Relaxed structures from a DFT study of O on N's site beside a vacancy of N in free-standing monolayer h-BN

They can include metastable forms and reference structures, such as a clean host or a free molecule. Learned potentials proposed many of the starting structures, and made any amorphous part.

A slab (B81N79O), relaxed in rev-vdW-DF2:
161
Lattice="22.5838 0 0 -11.2919 19.5581 0 0 0 16" pbc="T T F"
N 18.651 3.675 7.378
B 17.436 4.393 7.44
N 16.218 3.648 7.55
N 17.49 5.831 7.488
B 18.785 2.264 7.641
B 19.906 4.308 7.554
B 14.984 4.372 7.643
N -2.578 5.747 7.628
N 14.998 5.822 7.642
B 18.768 6.511 7.583
B 16.25 6.552 7.597
N 17.559 1.505 7.721
B 16.281 2.207 7.666
N -3.792 7.953 7.689
N 16.272 7.992 7.687
B 17.542 8.691 7.721
N 15.044 1.468 7.77
B 13.783 2.187 7.799
N 13.752 3.636 7.757
B 12.509 4.362 7.84
N 12.509 5.813 7.838
B -1.292 6.401 7.838
B 13.756 6.545 7.759
N 13.766 7.993 7.803
B -2.519 8.638 7.795
B 15.024 8.714 7.778
N -5.027 10.134 7.807
N -2.508 10.095 7.849
N 15.037 10.158 7.85
B 12.561 0.003 7.915
B 15.073 0.023 7.856
B 17.603 0.07 7.869
N 12.542 1.452 7.885
N 20.168 1.769 7.881
B 11.289 2.177 7.939
B -1.558 3.099 7.898
N 11.27 3.628 7.929
B 11.262 6.538 7.926
N -1.273 7.874 7.862
N 11.265 7.989 7.942
B 12.518 8.716 7.893
N -0.006 10.08 7.945
N 12.526 10.165 7.934
B -3.76 10.837 7.85
B -1.252 10.82 7.906
B 13.786 10.884 7.918
B 16.304 10.864 7.858
N -6.269 12.309 7.925
N -3.752 12.288 7.905
N -1.243 12.277 7.926
B -5.004 13.019 7.94
B -2.493 13.009 7.93
B 2.533 17.394 7.938
N 2.53 18.844 7.903
N 5.055 18.88 7.896
B 20.185 0.239 8.031
N 10.046 1.443 8.008
B 10.022 4.354 8
N -0.059 5.61 8.022
N 10.015 5.806 7.998
N 1.221 7.876 8.036
B -0.022 8.616 7.951
B 10.015 8.714 8.006
N 2.497 10.098 8.031
N 10.02 10.166 8.019
B 1.247 10.824 7.983
B 3.751 10.849 8.045
B 11.275 10.893 7.993
N 1.263 12.283 7.972
N 3.77 12.309 8.022
N 11.283 12.344 8.023
N 13.795 12.331 7.973
B -7.522 13.037 7.977
B 0.012 13.01 7.951
B 2.516 13.028 7.99
B 5.024 13.059 8.031
B 12.542 13.062 8.022
N -7.511 14.481 8.04
N -4.996 14.466 7.996
N -2.486 14.461 7.963
N 0.021 14.465 7.956
N 2.53 14.484 7.975
N 5.044 14.52 8.013
N 7.546 14.54 8.049
B -3.738 15.188 8.001
B -1.232 15.19 7.967
B 1.275 15.203 7.961
B 3.784 15.23 7.983
B 6.299 15.274 8.023
N -3.732 16.637 8.045
N -1.228 16.642 7.984
N 1.28 16.656 7.952
N 3.796 16.684 7.958
N 6.322 16.739 8
B -2.48 17.367 8.026
B 0.024 17.376 7.965
B 5.051 17.43 7.954
B 7.582 17.507 8.019
N -2.481 18.817 8.05
N 0.02 18.827 7.961
N 7.617 18.988 7.971
B -1.234 19.55 8.006
N 7.554 1.435 8.136
B 8.796 2.169 8.073
N 8.78 3.621 8.073
B -0.036 4.098 8.142
B 7.528 4.345 8.133
N 7.516 5.796 8.119
B 1.197 6.403 8.092
B 6.258 6.515 8.147
B 8.764 6.53 8.058
N 3.743 7.934 8.118
N 6.256 7.966 8.117
N 8.763 7.982 8.053
B 2.477 8.635 8.065
B 4.997 8.68 8.107
B 7.509 8.703 8.083
N 5.008 10.135 8.077
N 7.515 10.157 8.072
B 6.262 10.879 8.07
B 8.769 10.892 8.05
N 6.276 12.337 8.055
N 8.778 12.348 8.055
B 7.529 13.079 8.055
B 10.033 13.078 8.051
N 10.042 14.534 8.073
N 12.55 14.511 8.072
B -8.763 15.209 8.09
B -6.248 15.192 8.05
B 8.798 15.281 8.065
B 11.299 15.253 8.099
N -6.236 16.637 8.118
N 8.817 16.748 8.071
B -4.982 17.362 8.109
B 10.068 17.481 8.138
B -3.73 19.542 8.116
B 6.306 2.16 8.207
N 6.285 3.61 8.203
B 5.028 4.329 8.243
N 2.484 5.732 8.195
N 5.007 5.778 8.197
B 3.739 6.483 8.173
N -8.748 16.65 8.165
N 11.309 16.708 8.156
B -9.996 17.379 8.212
B -7.485 17.359 8.189
N -4.976 18.81 8.16
N 10.095 18.957 8.192
B -6.222 19.533 8.243
N 5.067 1.424 8.275
B 3.821 2.145 8.343
N 3.786 3.592 8.32
B 2.515 4.29 8.3
N -9.968 18.813 8.329
N -7.468 18.801 8.278
B 0.1 0.011 8.388
N 2.591 1.402 8.423
N 1.274 3.529 8.359
B -8.709 19.52 8.36
B 1.337 2.09 8.486
O 0.181 1.36 8.622

A slab (B81N79O, charge -1, net moment 1 μB), relaxed in rev-vdW-DF2:
161
Lattice="22.5838 0 0 -11.2919 19.5581 0 0 0 16" pbc="T T F"
N 18.667 3.664 7.371
B 17.464 4.378 7.408
N 17.501 5.826 7.436
N 16.226 3.641 7.492
B 19.952 4.295 7.506
N -2.564 5.76 7.546
B 16.266 6.542 7.526
B 18.789 6.504 7.514
N 17.553 1.49 7.639
B 16.291 2.198 7.593
B 18.806 2.247 7.587
B 14.997 4.365 7.568
N 15.005 5.818 7.565
N -3.786 7.958 7.607
N 16.278 7.99 7.604
B 17.552 8.687 7.637
N 15.04 1.461 7.682
B 13.787 2.182 7.71
N 13.755 3.632 7.669
B 12.515 4.358 7.749
N 12.513 5.81 7.745
B -1.282 6.404 7.743
B 13.766 6.539 7.67
N 13.771 7.99 7.71
B -2.512 8.641 7.707
B 15.032 8.709 7.688
N -5.025 10.137 7.721
B 12.559 0 7.828
B 15.071 0.018 7.763
B 17.599 0.063 7.775
N 12.54 1.45 7.796
N 20.153 1.724 7.795
B -1.495 3.168 7.788
N 11.272 3.626 7.841
B 11.267 6.534 7.836
N -1.268 7.892 7.766
N 11.268 7.987 7.85
B 12.523 8.713 7.8
N -2.507 10.105 7.76
N 12.529 10.164 7.842
N 15.04 10.157 7.759
B -3.757 10.839 7.765
B -1.252 10.824 7.819
B 13.789 10.882 7.828
B 16.308 10.864 7.771
N -6.269 12.311 7.842
N -3.752 12.293 7.823
N -1.244 12.284 7.843
B 2.53 17.392 7.85
N 2.523 18.839 7.812
N 5.044 18.869 7.8
B 20.174 0.254 7.941
N 10.045 1.442 7.934
B 11.29 2.175 7.855
B 10.024 4.352 7.92
N -0.054 5.626 7.926
N 10.018 5.804 7.914
N 1.223 7.883 7.949
B -0.021 8.62 7.859
B 10.017 8.711 7.918
N -0.005 10.091 7.857
N 2.497 10.101 7.948
N 10.022 10.164 7.931
B 1.246 10.826 7.899
B 11.278 10.892 7.904
N 1.262 12.288 7.889
N 3.769 12.309 7.939
N 11.284 12.343 7.939
N 13.796 12.33 7.888
B -7.521 13.038 7.898
B -5.005 13.021 7.861
B -2.494 13.012 7.85
B 0.01 13.013 7.869
B 2.514 13.028 7.907
B 5.022 13.058 7.947
B 12.544 13.063 7.941
N -4.997 14.469 7.925
N -2.489 14.465 7.889
N 0.018 14.468 7.877
N 2.527 14.484 7.892
N 5.04 14.516 7.926
B -3.74 15.19 7.931
B -1.234 15.192 7.891
B 1.272 15.203 7.879
B 3.781 15.228 7.896
B 6.297 15.272 7.935
N -1.231 16.644 7.911
N 1.275 16.655 7.869
N 3.789 16.678 7.868
N 6.315 16.731 7.909
B 0.021 17.376 7.886
B 5.046 17.427 7.861
B 7.577 17.507 7.93
N 0.016 18.826 7.881
N 7.603 18.971 7.88
B -1.236 19.55 7.933
B 8.796 2.168 8.009
N 8.781 3.619 8.006
B -0.064 4.075 8.043
B 1.186 6.399 8.008
B 8.765 6.527 7.981
N 3.743 7.935 8.043
N 6.257 7.965 8.046
N 8.765 7.98 7.972
B 2.473 8.634 7.983
B 4.994 8.677 8.031
B 7.508 8.701 8.005
N 5.008 10.134 7.997
N 7.516 10.156 7.99
B 3.749 10.848 7.963
B 6.261 10.877 7.989
B 8.769 10.891 7.966
N 6.276 12.335 7.972
N 8.779 12.346 7.971
B 7.529 13.08 7.971
B 10.033 13.08 7.969
N -7.512 14.482 7.969
N 7.545 14.538 7.964
N 10.042 14.533 7.994
N 12.551 14.511 7.999
B -8.764 15.212 8.024
B -6.249 15.195 7.984
B 8.798 15.285 7.983
B 11.299 15.258 8.028
N -3.734 16.639 7.983
N 8.815 16.745 7.988
B -2.483 17.368 7.96
N -2.483 18.818 7.987
N 7.555 1.435 8.087
B 7.527 4.343 8.076
N 2.485 5.734 8.134
N 5.008 5.777 8.147
N 7.517 5.795 8.055
B 3.73 6.478 8.111
B 6.255 6.512 8.085
N -6.238 16.639 8.063
N -8.749 16.651 8.111
N 11.308 16.707 8.093
B -7.488 17.363 8.143
B -4.985 17.364 8.056
B 10.066 17.492 8.068
N -4.977 18.811 8.117
N 10.093 18.955 8.131
B -3.733 19.543 8.065
B 6.304 2.16 8.17
N 6.287 3.61 8.163
B 5.023 4.327 8.208
B -9.999 17.386 8.16
N -7.469 18.802 8.246
B -6.225 19.535 8.212
N 5.069 1.424 8.252
B 3.816 2.147 8.331
N 1.278 3.53 8.339
N 3.788 3.592 8.303
B 2.501 4.285 8.27
N -9.97 18.814 8.292
B -8.715 19.525 8.338
B 0.089 0.019 8.356
N 2.593 1.402 8.421
B 1.33 2.103 8.483
O 0.181 1.357 8.629

A slab (B81N79O, charge -2), relaxed in rev-vdW-DF2:
161
Lattice="22.5838 0 0 -11.2919 19.5581 0 0 0 16" pbc="T T F"
O 0.177 1.355 7.348
N 2.59 1.402 7.549
B 1.325 2.106 7.488
B 0.086 0.022 7.642
B 3.814 2.147 7.635
N 1.273 3.531 7.64
B -8.717 19.526 7.643
N 5.068 1.423 7.709
N 3.786 3.592 7.661
B 2.495 4.284 7.707
N -9.972 18.814 7.699
N -7.469 18.801 7.734
B 6.304 2.159 7.788
N 6.287 3.609 7.791
B 5.021 4.327 7.753
N 5.007 5.777 7.82
B -10 17.387 7.839
B -6.226 19.535 7.761
N 7.555 1.434 7.881
B 7.527 4.342 7.88
N 2.483 5.733 7.868
N 7.518 5.794 7.902
B 3.727 6.476 7.881
B 6.254 6.511 7.879
N 6.257 7.964 7.93
N -6.238 16.639 7.941
N -8.749 16.652 7.891
N 11.309 16.707 7.914
B -7.488 17.364 7.853
B -4.985 17.364 7.946
B 10.066 17.493 7.947
N -4.977 18.81 7.868
N 10.093 18.955 7.886
B -3.733 19.543 7.919
N 10.046 1.442 8.049
B 8.796 2.168 7.961
N 8.782 3.619 7.954
B -0.07 4.066 7.994
B 10.025 4.351 8.046
N 10.019 5.803 8.05
B 1.183 6.396 8.016
B 8.766 6.526 7.98
N 3.742 7.934 7.957
N 8.766 7.979 7.994
B 2.473 8.632 8.04
B 4.993 8.675 7.96
B 7.509 8.7 7.97
N 5.008 10.134 8.006
N 7.517 10.155 7.992
B 6.261 10.876 8.008
B 8.77 10.89 8.019
N 6.276 12.334 8.035
N 8.779 12.345 8.024
B 7.529 13.079 8.034
B 10.034 13.079 8.031
N -7.511 14.483 8.048
N 7.545 14.537 8.05
N 10.043 14.533 8.012
N 12.552 14.511 8.008
B -8.764 15.213 7.985
B -6.249 15.196 8.034
B 8.798 15.285 8.028
B 11.299 15.258 7.978
N -3.735 16.64 8.035
N 8.815 16.744 8.03
N -2.483 18.818 8.011
B 20.173 0.255 8.088
B 11.29 2.174 8.132
N 11.273 3.626 8.136
N -0.053 5.626 8.112
B 11.269 6.533 8.14
N 1.224 7.884 8.086
N 11.27 7.986 8.128
B 10.019 8.71 8.055
N 2.498 10.101 8.084
N 10.023 10.163 8.051
B 1.247 10.826 8.146
B 3.75 10.847 8.059
B 11.279 10.891 8.087
N 3.769 12.308 8.09
N 11.285 12.342 8.058
N 13.797 12.33 8.126
B -7.521 13.039 8.124
B 2.515 13.027 8.134
B 5.023 13.057 8.073
B 12.545 13.063 8.065
N -4.998 14.47 8.108
N 5.04 14.515 8.101
B -3.741 15.192 8.101
B 3.781 15.227 8.139
B 6.297 15.271 8.088
N -1.232 16.644 8.12
N 6.315 16.729 8.118
B -2.484 17.368 8.056
B 0.02 17.376 8.14
B 7.577 17.506 8.097
N 0.015 18.826 8.131
B -1.236 19.55 8.063
B 12.558 0 8.185
N 12.54 1.449 8.205
N 20.156 1.718 8.246
B 12.517 4.357 8.238
N 12.514 5.809 8.241
B -0.019 8.621 8.195
B 12.525 8.712 8.194
N -0.003 10.092 8.197
N 12.53 10.163 8.154
B -1.25 10.826 8.239
B 13.791 10.882 8.184
N -6.268 12.311 8.193
N -3.752 12.294 8.23
N -1.243 12.285 8.217
N 1.262 12.288 8.161
B -5.004 13.022 8.181
B -2.494 13.014 8.205
B 0.011 13.014 8.186
N -2.489 14.466 8.157
N 0.018 14.469 8.172
N 2.527 14.483 8.15
B -1.235 15.193 8.151
B 1.272 15.203 8.163
N 1.274 16.654 8.166
N 3.788 16.677 8.166
B 2.529 17.391 8.183
B 5.046 17.425 8.167
N 2.522 18.839 8.212
N 5.043 18.867 8.227
N 7.602 18.968 8.151
B 15.07 0.017 8.257
B 17.599 0.06 8.256
N 15.04 1.46 8.332
B 13.788 2.181 8.293
B -1.481 3.168 8.28
N 13.757 3.631 8.33
B -1.279 6.403 8.309
B 13.768 6.537 8.329
N -1.265 7.894 8.295
N 13.772 7.989 8.294
B 15.034 8.708 8.331
N -5.024 10.138 8.328
N -2.506 10.107 8.3
N 15.041 10.157 8.265
B -3.756 10.84 8.29
B 16.309 10.864 8.266
N 17.553 1.488 8.389
B 16.292 2.196 8.428
B 18.809 2.245 8.441
B 15 4.363 8.442
N 15.006 5.816 8.446
N -3.783 7.958 8.447
N 16.279 7.989 8.426
B -2.508 8.642 8.356
B 17.554 8.686 8.408
N 16.227 3.639 8.526
N -2.559 5.759 8.51
B 16.27 6.54 8.502
B 18.795 6.501 8.534
B 19.967 4.288 8.553
B 17.469 4.374 8.615
N 17.503 5.825 8.601
N 18.67 3.661 8.652
